Relaxed crystal structures

CmFe2AsN (Cmcm), relaxed in r2SCAN:
{"group": "Cmcm", "cell": {"a": 3.627, "b": 11.081, "c": 7.316}, "sites": [["Cm", "4c", 0, 0.4676, 0.25], ["Fe", "8f", 0, 0.1706, 0.0543], ["As", "4c", 0, 0.7404, 0.25], ["N", "4a", 0, 0, 0]]}

V3AsN (Cmcm), relaxed in PBE:
{"group": "Cmcm", "cell": {"a": 3.119, "b": 10.181, "c": 7.558}, "sites": [["V", "4c", 0, 0.9592, 0.25], ["V", "8f", 0, 0.6238, 0.049], ["As", "4c", 0, 0.2586, 0.25], ["N", "4a", 0, 0, 0]]}

Ta3CAs (Cmcm), relaxed in PBE:
{"group": "Cmcm", "cell": {"a": 3.325, "b": 10.942, "c": 8.18}, "sites": [["Ta", "4c", 0, 0.9482, 0.25], ["Ta", "8f", 0, 0.6286, 0.0563], ["As", "4c", 0, 0.2606, 0.25], ["C", "4a", 0, 0, 0]]}
